Relaxed structures from a DFT study of these cases:
- ethanethiol adsorbed on bare TiN(100)
- the reaction EtSH → SEt* + H* (by S-H scission, with the H going to the surface's N; EtSH = ethanethiol) on bare TiN(100)
- the reaction EtSH → SEt* + H* (by S-H scission, on the surface's metal atoms; EtSH = ethanethiol) on bare TiN(100)
- the reaction EtSH → SH* + C2H5* (EtSH = ethanethiol) on bare TiN(100)

They can include metastable forms and reference structures, such as a clean host or a free molecule. Learned potentials proposed many of the starting structures, and made any amorphous part.

A slab (C2H6N52STi52), relaxed in r2SCAN+rVV10 with the first 52 atoms held:
113
Lattice="10.77 0 0 0 10.77 0 0 0 25" pbc="T T F"
N 0 0 6
Ti 2.071 0.414 6
N 4.142 0.828 6
Ti 6.214 1.243 6
N 8.285 1.657 6
Ti 10.356 2.071 6
N 1.657 2.485 6
Ti 3.728 2.9 6
N 5.799 3.314 6
Ti 7.87 3.728 6
N 9.942 4.142 6
Ti 1.243 4.557 6
N 3.314 4.971 6
Ti 5.385 5.385 6
N 7.456 5.799 6
Ti 9.527 6.214 6
N 0.828 6.628 6
Ti 2.9 7.042 6
N 4.971 7.456 6
Ti 7.042 7.87 6
N 9.113 8.285 6
Ti 0.414 8.699 6
N 2.485 9.113 6
Ti 4.557 9.527 6
N 6.628 9.942 6
Ti 8.699 10.356 6
Ti 0 0 8.112
N 2.071 0.414 8.112
Ti 4.142 0.828 8.112
N 6.214 1.243 8.112
Ti 8.285 1.657 8.112
N 10.356 2.071 8.112
Ti 1.657 2.485 8.112
N 3.728 2.9 8.112
Ti 5.799 3.314 8.112
N 7.87 3.728 8.112
Ti 9.942 4.142 8.112
N 1.243 4.557 8.112
Ti 3.314 4.971 8.112
N 5.385 5.385 8.112
Ti 7.456 5.799 8.112
N 9.527 6.214 8.112
Ti 0.828 6.628 8.112
N 2.9 7.042 8.112
Ti 4.971 7.456 8.112
N 7.042 7.87 8.112
Ti 9.113 8.285 8.112
N 0.414 8.699 8.112
Ti 2.485 9.113 8.112
N 4.557 9.527 8.112
Ti 6.628 9.942 8.112
N 8.699 10.356 8.112
Ti 2.072 0.414 10.225
N 4.142 0.828 10.24
Ti 6.213 1.243 10.226
N 8.285 1.655 10.243
Ti 10.355 2.068 10.223
N 1.656 2.485 10.24
Ti 3.727 2.899 10.225
N 5.8 3.315 10.24
Ti 7.869 3.734 10.222
N 9.941 4.145 10.241
Ti 1.243 4.558 10.228
N 3.314 4.971 10.24
Ti 5.385 5.386 10.227
N 7.456 5.801 10.243
Ti 9.524 6.232 10.242
N 0.827 6.628 10.238
Ti 2.894 7.041 10.225
N 4.973 7.457 10.243
Ti 7.06 7.872 10.238
N 9.114 8.285 10.239
Ti 0.399 8.694 10.238
N 2.483 9.112 10.242
Ti 4.56 9.527 10.222
N 6.629 9.941 10.242
Ti 8.701 10.338 10.239
N 0 10.769 10.243
Ti 0.002 0.007 12.234
Ti 4.14 0.83 12.236
Ti 8.283 1.661 12.235
Ti 1.657 2.486 12.236
Ti 5.799 3.312 12.235
Ti 9.939 4.14 12.233
Ti 3.317 4.969 12.236
Ti 7.451 5.794 12.239
Ti 0.836 6.623 12.234
Ti 4.97 7.456 12.236
Ti 2.49 9.114 12.232
Ti 6.621 9.945 12.235
Ti 9.114 8.28 12.315
N 2.072 0.416 12.395
N 6.212 1.244 12.393
N 10.356 2.072 12.392
N 3.728 2.9 12.393
N 7.869 3.726 12.392
N 1.244 4.554 12.393
N 5.384 5.383 12.393
N 9.529 6.198 12.387
N 2.901 7.041 12.396
N 7.028 7.868 12.386
N 0.427 8.701 12.385
N 4.556 9.529 12.391
N 8.696 10.369 12.388
H 0.301 6.241 14.724
S 9.018 8.258 14.989
H 0.59 8.769 14.965
H 8.834 9.581 15.164
C 10.729 8.185 15.637
C 0.414 6.739 15.693
H 1.465 6.685 15.979
H 10.596 6.163 16.41
H 10.731 8.635 16.63

A slab (C2H6N52STi52), relaxed in r2SCAN+rVV10 with the first 52 atoms held:
113
Lattice="10.77 0 0 0 10.77 0 0 0 25" pbc="T T F"
N 0 0 6
Ti 2.071 0.414 6
N 4.142 0.828 6
Ti 6.214 1.243 6
N 8.285 1.657 6
Ti 10.356 2.071 6
N 1.657 2.485 6
Ti 3.728 2.9 6
N 5.799 3.314 6
Ti 7.87 3.728 6
N 9.942 4.142 6
Ti 1.243 4.557 6
N 3.314 4.971 6
Ti 5.385 5.385 6
N 7.456 5.799 6
Ti 9.527 6.214 6
N 0.828 6.628 6
Ti 2.9 7.042 6
N 4.971 7.456 6
Ti 7.042 7.87 6
N 9.113 8.285 6
Ti 0.414 8.699 6
N 2.485 9.113 6
Ti 4.557 9.527 6
N 6.628 9.942 6
Ti 8.699 10.356 6
Ti 0 0 8.112
N 2.071 0.414 8.112
Ti 4.142 0.828 8.112
N 6.214 1.243 8.112
Ti 8.285 1.657 8.112
N 10.356 2.071 8.112
Ti 1.657 2.485 8.112
N 3.728 2.9 8.112
Ti 5.799 3.314 8.112
N 7.87 3.728 8.112
Ti 9.942 4.142 8.112
N 1.243 4.557 8.112
Ti 3.314 4.971 8.112
N 5.385 5.385 8.112
Ti 7.456 5.799 8.112
N 9.527 6.214 8.112
Ti 0.828 6.628 8.112
N 2.9 7.042 8.112
Ti 4.971 7.456 8.112
N 7.042 7.87 8.112
Ti 9.113 8.285 8.112
N 0.414 8.699 8.112
Ti 2.485 9.113 8.112
N 4.557 9.527 8.112
Ti 6.628 9.942 8.112
N 8.699 10.356 8.112
Ti 2.072 0.414 10.225
N 4.142 0.828 10.241
Ti 6.214 1.243 10.226
N 8.285 1.655 10.242
Ti 10.355 2.067 10.223
N 1.657 2.485 10.24
Ti 3.728 2.9 10.226
N 5.8 3.314 10.24
Ti 7.871 3.733 10.225
N 9.941 4.144 10.241
Ti 1.244 4.556 10.225
N 3.315 4.971 10.24
Ti 5.385 5.385 10.228
N 7.457 5.8 10.238
Ti 9.524 6.23 10.236
N 0.827 6.627 10.243
Ti 2.897 7.042 10.222
N 4.974 7.457 10.241
Ti 7.06 7.873 10.243
N 9.114 8.285 10.237
Ti 0.396 8.696 10.242
N 2.482 9.112 10.244
Ti 4.56 9.527 10.222
N 6.629 9.941 10.243
Ti 8.702 10.339 10.236
N 0 10.768 10.243
Ti 0.003 0.006 12.237
Ti 4.141 0.828 12.235
Ti 8.284 1.659 12.235
Ti 1.658 2.486 12.235
Ti 5.799 3.311 12.235
Ti 9.944 4.138 12.233
Ti 3.316 4.97 12.236
Ti 7.452 5.793 12.232
Ti 0.835 6.624 12.235
Ti 4.967 7.459 12.233
Ti 2.486 9.112 12.237
Ti 6.623 9.947 12.236
Ti 9.112 8.287 12.312
N 2.072 0.416 12.392
N 6.213 1.244 12.393
N 10.357 2.072 12.391
N 3.729 2.9 12.393
N 7.871 3.727 12.395
N 1.244 4.555 12.393
N 5.384 5.385 12.396
N 9.532 6.201 12.38
N 2.901 7.041 12.393
N 7.028 7.867 12.392
N 0.427 8.7 12.393
N 4.555 9.528 12.392
N 8.695 10.37 12.378
H 8.534 5.964 14.816
S 9.044 8.293 14.972
H 7.118 6.98 15.131
H 10.28 7.836 15.26
C 8.146 6.775 15.441
C 8.233 6.45 16.919
H 7.65 5.552 17.138
H 9.264 6.261 17.221
H 7.845 7.269 17.526

A slab (C2H6N52STi52), relaxed in r2SCAN+rVV10 with the first 52 atoms held:
113
Lattice="10.77 0 0 0 10.77 0 0 0 25" pbc="T T F"
N 0 0 6
Ti 2.071 0.414 6
N 4.142 0.828 6
Ti 6.214 1.243 6
N 8.285 1.657 6
Ti 10.356 2.071 6
N 1.657 2.485 6
Ti 3.728 2.9 6
N 5.799 3.314 6
Ti 7.87 3.728 6
N 9.942 4.142 6
Ti 1.243 4.557 6
N 3.314 4.971 6
Ti 5.385 5.385 6
N 7.456 5.799 6
Ti 9.527 6.214 6
N 0.828 6.628 6
Ti 2.9 7.042 6
N 4.971 7.456 6
Ti 7.042 7.87 6
N 9.113 8.285 6
Ti 0.414 8.699 6
N 2.485 9.113 6
Ti 4.557 9.527 6
N 6.628 9.942 6
Ti 8.699 10.356 6
Ti 0 0 8.112
N 2.071 0.414 8.112
Ti 4.142 0.828 8.112
N 6.214 1.243 8.112
Ti 8.285 1.657 8.112
N 10.356 2.071 8.112
Ti 1.657 2.485 8.112
N 3.728 2.9 8.112
Ti 5.799 3.314 8.112
N 7.87 3.728 8.112
Ti 9.942 4.142 8.112
N 1.243 4.557 8.112
Ti 3.314 4.971 8.112
N 5.385 5.385 8.112
Ti 7.456 5.799 8.112
N 9.527 6.214 8.112
Ti 0.828 6.628 8.112
N 2.9 7.042 8.112
Ti 4.971 7.456 8.112
N 7.042 7.87 8.112
Ti 9.113 8.285 8.112
N 0.414 8.699 8.112
Ti 2.485 9.113 8.112
N 4.557 9.527 8.112
Ti 6.628 9.942 8.112
N 8.699 10.356 8.112
Ti 2.071 0.413 10.226
N 4.143 0.828 10.24
Ti 6.215 1.244 10.225
N 8.286 1.655 10.242
Ti 10.355 2.066 10.223
N 1.656 2.485 10.24
Ti 3.728 2.899 10.226
N 5.8 3.315 10.24
Ti 7.871 3.733 10.225
N 9.941 4.145 10.242
Ti 1.242 4.556 10.225
N 3.314 4.972 10.241
Ti 5.386 5.386 10.227
N 7.456 5.801 10.237
Ti 9.523 6.23 10.238
N 0.827 6.628 10.242
Ti 2.897 7.043 10.222
N 4.973 7.457 10.242
Ti 7.059 7.873 10.242
N 9.113 8.284 10.238
Ti 0.396 8.696 10.242
N 2.482 9.112 10.242
Ti 4.56 9.527 10.223
N 6.629 9.942 10.243
Ti 8.703 10.338 10.237
N 0 10.768 10.242
Ti 0.002 0.005 12.238
Ti 4.141 0.829 12.235
Ti 8.286 1.66 12.235
Ti 1.658 2.487 12.235
Ti 5.799 3.312 12.235
Ti 9.943 4.14 12.233
Ti 3.316 4.97 12.235
Ti 7.451 5.796 12.235
Ti 0.836 6.622 12.234
Ti 4.967 7.456 12.233
Ti 2.487 9.113 12.235
Ti 6.622 9.949 12.234
Ti 9.113 8.282 12.314
N 2.073 0.416 12.391
N 6.212 1.244 12.392
N 10.357 2.072 12.392
N 3.729 2.9 12.393
N 7.87 3.727 12.393
N 1.245 4.555 12.393
N 5.384 5.385 12.395
N 9.533 6.201 12.382
N 2.901 7.041 12.392
N 7.029 7.867 12.39
N 0.428 8.7 12.395
N 4.555 9.529 12.395
N 8.695 10.371 12.38
H 7.944 5.799 14.686
H 6.864 8.101 15.042
S 9.179 8.46 14.976
H 10.021 7.475 15.348
C 7.673 6.197 15.669
C 7.662 7.711 15.677
H 6.691 5.805 15.94
H 8.408 5.802 16.375
H 7.529 8.103 16.686

A slab (C2H6N52STi52), relaxed in r2SCAN+rVV10 with the first 52 atoms held:
113
Lattice="10.77 0 0 0 10.77 0 0 0 25" pbc="T T F"
N 0 0 6
Ti 2.071 0.414 6
N 4.142 0.828 6
Ti 6.214 1.243 6
N 8.285 1.657 6
Ti 10.356 2.071 6
N 1.657 2.485 6
Ti 3.728 2.9 6
N 5.799 3.314 6
Ti 7.87 3.728 6
N 9.942 4.142 6
Ti 1.243 4.557 6
N 3.314 4.971 6
Ti 5.385 5.385 6
N 7.456 5.799 6
Ti 9.527 6.214 6
N 0.828 6.628 6
Ti 2.9 7.042 6
N 4.971 7.456 6
Ti 7.042 7.87 6
N 9.113 8.285 6
Ti 0.414 8.699 6
N 2.485 9.113 6
Ti 4.557 9.527 6
N 6.628 9.942 6
Ti 8.699 10.356 6
Ti 0 0 8.112
N 2.071 0.414 8.112
Ti 4.142 0.828 8.112
N 6.214 1.243 8.112
Ti 8.285 1.657 8.112
N 10.356 2.071 8.112
Ti 1.657 2.485 8.112
N 3.728 2.9 8.112
Ti 5.799 3.314 8.112
N 7.87 3.728 8.112
Ti 9.942 4.142 8.112
N 1.243 4.557 8.112
Ti 3.314 4.971 8.112
N 5.385 5.385 8.112
Ti 7.456 5.799 8.112
N 9.527 6.214 8.112
Ti 0.828 6.628 8.112
N 2.9 7.042 8.112
Ti 4.971 7.456 8.112
N 7.042 7.87 8.112
Ti 9.113 8.285 8.112
N 0.414 8.699 8.112
Ti 2.485 9.113 8.112
N 4.557 9.527 8.112
Ti 6.628 9.942 8.112
N 8.699 10.356 8.112
Ti 2.071 0.412 10.226
N 4.143 0.828 10.24
Ti 6.214 1.245 10.225
N 8.286 1.655 10.242
Ti 10.356 2.067 10.223
N 1.657 2.485 10.24
Ti 3.729 2.9 10.226
N 5.8 3.315 10.24
Ti 7.871 3.734 10.225
N 9.941 4.145 10.241
Ti 1.241 4.556 10.226
N 3.314 4.972 10.241
Ti 5.386 5.386 10.228
N 7.456 5.801 10.237
Ti 9.523 6.23 10.238
N 0.827 6.628 10.242
Ti 2.897 7.043 10.222
N 4.974 7.457 10.242
Ti 7.059 7.873 10.244
N 9.113 8.284 10.238
Ti 0.396 8.696 10.243
N 2.482 9.112 10.243
Ti 4.559 9.527 10.222
N 6.629 9.942 10.243
Ti 8.702 10.338 10.236
N 0 10.769 10.243
Ti 0.002 0.006 12.238
Ti 4.141 0.828 12.235
Ti 8.286 1.66 12.235
Ti 1.658 2.487 12.235
Ti 5.799 3.312 12.235
Ti 9.944 4.139 12.232
Ti 3.316 4.97 12.235
Ti 7.451 5.795 12.235
Ti 0.835 6.623 12.235
Ti 4.967 7.457 12.234
Ti 2.486 9.113 12.236
Ti 6.622 9.949 12.235
Ti 9.114 8.285 12.314
N 2.073 0.416 12.391
N 6.212 1.244 12.392
N 10.357 2.072 12.392
N 3.728 2.899 12.392
N 7.87 3.727 12.393
N 1.245 4.555 12.393
N 5.383 5.384 12.396
N 9.534 6.201 12.381
N 2.901 7.041 12.393
N 7.029 7.868 12.392
N 0.429 8.701 12.396
N 4.556 9.529 12.395
N 8.695 10.371 12.375
H 8.108 5.763 14.642
S 9.166 8.484 14.972
H 6.881 7.985 15.059
H 10.085 7.579 15.362
C 7.811 6.119 15.634
C 7.709 7.63 15.677
H 6.854 5.661 15.896
H 8.568 5.754 16.331
H 7.564 7.991 16.695

A slab (C2H6N52STi52), relaxed in r2SCAN+rVV10 with the first 52 atoms held:
113
Lattice="10.77 0 0 0 10.77 0 0 0 25" pbc="T T F"
N 0 0 6
Ti 2.071 0.414 6
N 4.142 0.828 6
Ti 6.214 1.243 6
N 8.285 1.657 6
Ti 10.356 2.071 6
N 1.657 2.485 6
Ti 3.728 2.9 6
N 5.799 3.314 6
Ti 7.87 3.728 6
N 9.942 4.142 6
Ti 1.243 4.557 6
N 3.314 4.971 6
Ti 5.385 5.385 6
N 7.456 5.799 6
Ti 9.527 6.214 6
N 0.828 6.628 6
Ti 2.9 7.042 6
N 4.971 7.456 6
Ti 7.042 7.87 6
N 9.113 8.285 6
Ti 0.414 8.699 6
N 2.485 9.113 6
Ti 4.557 9.527 6
N 6.628 9.942 6
Ti 8.699 10.356 6
Ti 0 0 8.112
N 2.071 0.414 8.112
Ti 4.142 0.828 8.112
N 6.214 1.243 8.112
Ti 8.285 1.657 8.112
N 10.356 2.071 8.112
Ti 1.657 2.485 8.112
N 3.728 2.9 8.112
Ti 5.799 3.314 8.112
N 7.87 3.728 8.112
Ti 9.942 4.142 8.112
N 1.243 4.557 8.112
Ti 3.314 4.971 8.112
N 5.385 5.385 8.112
Ti 7.456 5.799 8.112
N 9.527 6.214 8.112
Ti 0.828 6.628 8.112
N 2.9 7.042 8.112
Ti 4.971 7.456 8.112
N 7.042 7.87 8.112
Ti 9.113 8.285 8.112
N 0.414 8.699 8.112
Ti 2.485 9.113 8.112
N 4.557 9.527 8.112
Ti 6.628 9.942 8.112
N 8.699 10.356 8.112
Ti 2.073 0.413 10.225
N 4.143 0.828 10.24
Ti 6.214 1.242 10.227
N 8.285 1.654 10.242
Ti 10.355 2.068 10.221
N 1.656 2.485 10.24
Ti 3.728 2.899 10.226
N 5.8 3.314 10.24
Ti 7.87 3.732 10.223
N 9.94 4.145 10.241
Ti 1.242 4.558 10.227
N 3.313 4.972 10.24
Ti 5.383 5.387 10.225
N 7.456 5.801 10.242
Ti 9.525 6.231 10.238
N 0.827 6.628 10.236
Ti 2.895 7.043 10.225
N 4.974 7.457 10.243
Ti 7.061 7.874 10.241
N 9.113 8.285 10.238
Ti 0.397 8.695 10.244
N 2.483 9.112 10.242
Ti 4.561 9.526 10.224
N 6.629 9.941 10.242
Ti 8.701 10.339 10.237
N 0 10.769 10.243
Ti 0.002 0.009 12.235
Ti 4.141 0.829 12.235
Ti 8.283 1.659 12.235
Ti 1.658 2.486 12.235
Ti 5.799 3.312 12.235
Ti 9.939 4.138 12.232
Ti 3.316 4.97 12.235
Ti 7.451 5.792 12.234
Ti 0.835 6.625 12.233
Ti 4.969 7.457 12.236
Ti 2.488 9.114 12.234
Ti 6.624 9.945 12.238
Ti 9.115 8.284 12.314
N 2.072 0.416 12.395
N 6.212 1.244 12.392
N 10.356 2.073 12.391
N 3.728 2.9 12.393
N 7.869 3.727 12.393
N 1.243 4.554 12.392
N 5.383 5.383 12.393
N 9.527 6.199 12.38
N 2.901 7.041 12.396
N 7.028 7.866 12.396
N 0.427 8.7 12.393
N 4.555 9.529 12.392
N 8.696 10.371 12.377
H 0.177 6.27 14.626
S 9.002 8.432 14.977
H 0.546 8.784 15.041
H 8.483 7.245 15.346
C 0.346 6.708 15.615
C 10.676 8.157 15.665
H 1.406 6.616 15.861
H 10.546 6.097 16.32
H 10.692 8.546 16.684

A slab (C2H6N52STi52), relaxed in r2SCAN+rVV10 with the first 52 atoms held:
113
Lattice="10.77 0 0 0 10.77 0 0 0 25" pbc="T T F"
N 0 0 6
Ti 2.071 0.414 6
N 4.142 0.828 6
Ti 6.214 1.243 6
N 8.285 1.657 6
Ti 10.356 2.071 6
N 1.657 2.485 6
Ti 3.728 2.9 6
N 5.799 3.314 6
Ti 7.87 3.728 6
N 9.942 4.142 6
Ti 1.243 4.557 6
N 3.314 4.971 6
Ti 5.385 5.385 6
N 7.456 5.799 6
Ti 9.527 6.214 6
N 0.828 6.628 6
Ti 2.9 7.042 6
N 4.971 7.456 6
Ti 7.042 7.87 6
N 9.113 8.285 6
Ti 0.414 8.699 6
N 2.485 9.113 6
Ti 4.557 9.527 6
N 6.628 9.942 6
Ti 8.699 10.356 6
Ti 0 0 8.112
N 2.071 0.414 8.112
Ti 4.142 0.828 8.112
N 6.214 1.243 8.112
Ti 8.285 1.657 8.112
N 10.356 2.071 8.112
Ti 1.657 2.485 8.112
N 3.728 2.9 8.112
Ti 5.799 3.314 8.112
N 7.87 3.728 8.112
Ti 9.942 4.142 8.112
N 1.243 4.557 8.112
Ti 3.314 4.971 8.112
N 5.385 5.385 8.112
Ti 7.456 5.799 8.112
N 9.527 6.214 8.112
Ti 0.828 6.628 8.112
N 2.9 7.042 8.112
Ti 4.971 7.456 8.112
N 7.042 7.87 8.112
Ti 9.113 8.285 8.112
N 0.414 8.699 8.112
Ti 2.485 9.113 8.112
N 4.557 9.527 8.112
Ti 6.628 9.942 8.112
N 8.699 10.356 8.112
Ti 2.072 0.414 10.226
N 4.142 0.828 10.24
Ti 6.214 1.243 10.226
N 8.285 1.655 10.243
Ti 10.355 2.068 10.225
N 1.656 2.485 10.24
Ti 3.728 2.899 10.226
N 5.8 3.314 10.24
Ti 7.87 3.733 10.223
N 9.941 4.144 10.242
Ti 1.244 4.556 10.226
N 3.314 4.971 10.241
Ti 5.385 5.386 10.226
N 7.456 5.8 10.244
Ti 9.524 6.23 10.236
N 0.827 6.627 10.242
Ti 2.896 7.042 10.224
N 4.974 7.457 10.244
Ti 7.061 7.872 10.243
N 9.113 8.285 10.238
Ti 0.397 8.694 10.241
N 2.483 9.113 10.241
Ti 4.559 9.527 10.223
N 6.629 9.941 10.242
Ti 8.702 10.339 10.235
N 0 10.769 10.24
Ti 0.003 0.005 12.231
Ti 4.14 0.83 12.236
Ti 8.283 1.661 12.235
Ti 1.657 2.487 12.236
Ti 5.798 3.312 12.236
Ti 9.941 4.141 12.235
Ti 3.316 4.97 12.236
Ti 7.453 5.793 12.239
Ti 0.833 6.621 12.235
Ti 4.97 7.458 12.237
Ti 2.488 9.114 12.233
Ti 6.622 9.948 12.233
Ti 9.118 8.275 12.314
N 2.072 0.416 12.395
N 6.212 1.244 12.394
N 10.356 2.072 12.394
N 3.728 2.9 12.393
N 7.869 3.726 12.392
N 1.244 4.555 12.392
N 5.384 5.383 12.392
N 9.531 6.198 12.379
N 2.9 7.042 12.396
N 7.028 7.869 12.393
N 0.426 8.704 12.386
N 4.556 9.529 12.392
N 8.697 10.368 12.385
H 1.141 8.383 14.917
H 10.238 10.283 14.934
S 9.006 8.219 14.979
H 7.895 8.969 15.11
C 10.183 9.452 15.644
C 0.766 8.8 15.854
H 1.485 9.542 16.206
H 0.707 7.998 16.591
H 9.774 9.829 16.582

A slab (C2H6N52STi52), relaxed in r2SCAN+rVV10 with the first 52 atoms held:
113
Lattice="10.77 0 0 0 10.77 0 0 0 25" pbc="T T F"
N 0 0 6
Ti 2.071 0.414 6
N 4.142 0.828 6
Ti 6.214 1.243 6
N 8.285 1.657 6
Ti 10.356 2.071 6
N 1.657 2.485 6
Ti 3.728 2.9 6
N 5.799 3.314 6
Ti 7.87 3.728 6
N 9.942 4.142 6
Ti 1.243 4.557 6
N 3.314 4.971 6
Ti 5.385 5.385 6
N 7.456 5.799 6
Ti 9.527 6.214 6
N 0.828 6.628 6
Ti 2.9 7.042 6
N 4.971 7.456 6
Ti 7.042 7.87 6
N 9.113 8.285 6
Ti 0.414 8.699 6
N 2.485 9.113 6
Ti 4.557 9.527 6
N 6.628 9.942 6
Ti 8.699 10.356 6
Ti 0 0 8.112
N 2.071 0.414 8.112
Ti 4.142 0.828 8.112
N 6.214 1.243 8.112
Ti 8.285 1.657 8.112
N 10.356 2.071 8.112
Ti 1.657 2.485 8.112
N 3.728 2.9 8.112
Ti 5.799 3.314 8.112
N 7.87 3.728 8.112
Ti 9.942 4.142 8.112
N 1.243 4.557 8.112
Ti 3.314 4.971 8.112
N 5.385 5.385 8.112
Ti 7.456 5.799 8.112
N 9.527 6.214 8.112
Ti 0.828 6.628 8.112
N 2.9 7.042 8.112
Ti 4.971 7.456 8.112
N 7.042 7.87 8.112
Ti 9.113 8.285 8.112
N 0.414 8.699 8.112
Ti 2.485 9.113 8.112
N 4.557 9.527 8.112
Ti 6.628 9.942 8.112
N 8.699 10.356 8.112
Ti 2.052 0.411 10.24
N 4.136 0.828 10.24
Ti 6.211 1.251 10.229
N 8.281 1.665 10.244
Ti 10.355 2.055 10.245
N 1.651 2.48 10.247
Ti 3.72 2.899 10.231
N 5.799 3.319 10.242
Ti 7.87 3.771 10.223
N 9.94 4.143 10.246
Ti 1.232 4.545 10.226
N 3.319 4.969 10.244
Ti 5.419 5.393 10.231
Ti 9.495 6.226 10.238
N 0.824 6.623 10.242
Ti 2.908 7.036 10.227
N 4.978 7.458 10.244
Ti 7.064 7.847 10.238
Ti 0.404 8.704 10.214
N 2.487 9.11 10.238
Ti 4.56 9.528 10.217
N 6.63 9.938 10.241
Ti 8.71 10.342 10.209
N 7.46 5.805 10.252
N 9.117 8.288 10.271
N 10.766 10.765 10.27
Ti 4.141 0.83 12.236
Ti 8.28 1.66 12.23
Ti 5.8 3.319 12.237
Ti 3.303 4.965 12.235
Ti 0.841 6.623 12.225
Ti 4.975 7.454 12.241
Ti 2.494 9.111 12.229
Ti 6.616 9.952 12.227
Ti 1.643 2.469 12.25
N 7.866 3.721 12.338
Ti 9.939 4.147 12.257
N 0.468 8.664 12.268
N 8.646 10.391 12.258
N 2.068 0.403 12.402
N 6.206 1.25 12.39
N 10.343 2.066 12.397
N 3.725 2.899 12.389
N 1.243 4.551 12.388
N 5.38 5.387 12.373
N 9.545 6.23 12.362
N 2.908 7.036 12.389
N 7.043 7.885 12.387
Ti 9.138 8.318 12.373
N 4.557 9.528 12.382
Ti 10.747 10.731 12.371
Ti 7.472 5.82 12.522
S 9.78 9.615 14.607
H 9.202 4.049 14.668
C 7.654 5.599 14.664
H 6.813 4.971 14.988
H 9.802 5.694 14.985
H 7.498 6.588 15.112
C 8.967 5.01 15.163
H 0.031 8.923 15.152
H 8.969 4.776 16.235
